Relaxed point defects in Cs2AgSbBr6 (Fm-3m)

Each is one defect in a periodic cell, named by the atoms that it adds and removes. Nearby atoms may have rearranged, and its site needn't be the most stable one. Unless it was free, the lattice is the bulk crystal's, which may come from another functional.

One interstitial H atom (Ag5Br30Cs10HSb5, charge +1), loosely relaxed in r2SCAN+rVV10:
51
Lattice="0 11.1323 0 -11.1323 5.5662 -5.5662 -5.5662 5.5662 11.1323" pbc="T T T"
Br -11.065 11.125 -2.814
Br -5.688 11.127 -2.752
Br -11.034 16.699 -2.824
Cs -8.374 8.419 -2.732
Cs -8.378 13.839 -2.73
Br -8.302 5.551 -0.081
Br -13.864 16.706 -0.088
Sb -0.007 5.566 -0.002
Br -5.598 8.343 -0.014
Br -11.123 8.354 0.048
Ag -11.199 11.13 -0.023
Sb -5.639 11.128 0.029
Br -2.865 11.118 -0.015
Ag -0.131 11.132 -0.012
Br -11.143 13.908 0.043
Br -5.577 13.918 -0.013
Sb -11.083 16.696 -0.02
Ag -5.543 5.565 0.074
Br -2.786 5.574 0.068
Br -8.458 11.141 0.215
Cs -14.038 14.117 2.668
Cs -14.029 19.282 2.67
Cs -2.784 2.778 2.753
Br -5.666 5.567 2.81
Cs -8.338 8.264 2.771
Cs -2.783 8.347 2.757
Br -11.797 11.137 2.835
Br -5.54 11.122 2.803
Cs -8.333 13.995 2.77
Br -11.105 16.694 2.768
H -13.082 11.141 4.05
Br -2.82 5.554 5.386
Br -13.969 11.147 5.439
Br -8.331 11.122 5.415
Br -5.609 8.355 5.547
Br -5.624 13.905 5.542
Br -13.899 16.689 5.485
Sb -5.583 5.563 5.568
Br -11.078 8.365 5.628
Ag -5.48 11.129 5.564
Br -16.69 13.911 5.558
Br -11.053 13.899 5.624
Ag -11.137 16.701 5.576
Br -16.675 19.484 5.564
Sb -10.933 11.133 5.744
Br -8.373 16.704 5.65
Br -5.72 11.134 8.304
Br -5.454 5.559 8.357
Cs -8.31 8.251 8.402
Br -10.943 11.132 8.378
Cs -8.311 14.007 8.403

One interstitial H atom (Ag5Br30Cs10HSb5, charge -1), loosely relaxed in r2SCAN+rVV10:
51
Lattice="0 11.1323 0 -11.1323 5.5662 -5.5662 -5.5662 5.5662 11.1323" pbc="T T T"
Br -5.84 5.194 -2.773
Br -11.073 11.213 -2.765
Br -5.729 11.309 -2.751
Br -11.253 16.527 -2.837
Cs -8.312 8.553 -2.649
Cs -8.509 13.847 -2.649
Br -2.765 10.961 -0.212
Br -2.867 5.765 -0.066
Br -11.114 8.297 -0.136
Br -5.632 8.312 -0.127
Br -8.397 5.52 0.029
Ag -5.62 5.522 -0.024
Sb -0.035 5.581 0.001
Sb -5.508 11.124 -0.01
Sb -11.162 16.658 -0.009
Br -0.406 2.855 0.134
Ag -11.099 11.078 0.067
Br -8.37 11.196 0.202
Br -11.087 13.867 0.161
Br -5.413 13.871 0.153
Cs -2.795 8.297 2.719
Cs -8.216 8.402 2.739
Cs -13.821 13.983 2.655
Br -11.151 16.783 2.717
Cs -14.026 19.24 2.703
Br -5.671 5.529 2.761
Br -11.664 10.779 2.806
Br -5.372 11.03 2.764
Cs -2.827 2.749 2.871
Cs -8.381 13.844 2.979
Br -2.687 5.584 5.323
Br -16.55 19.528 5.438
Br -10.442 8.118 5.5
Br -5.521 8.3 5.518
Br -8.327 11.138 5.476
Ag -5.683 11.099 5.55
Ag -16.628 11.167 5.544
Br -11.03 14.032 5.542
Br -13.978 16.613 5.543
Sb -5.503 5.54 5.568
H -13.028 9.408 5.624
Sb -11.739 10.624 5.572
Br -2.851 11.078 5.564
Br -5.434 13.876 5.629
Ag -11.119 16.653 5.566
Br -14.069 12.115 5.664
Br -8.199 16.535 5.699
Cs -8.467 13.709 8.146
Br -5.315 5.648 8.329
Cs -8.293 8.38 8.351
Br -5.574 10.997 8.377
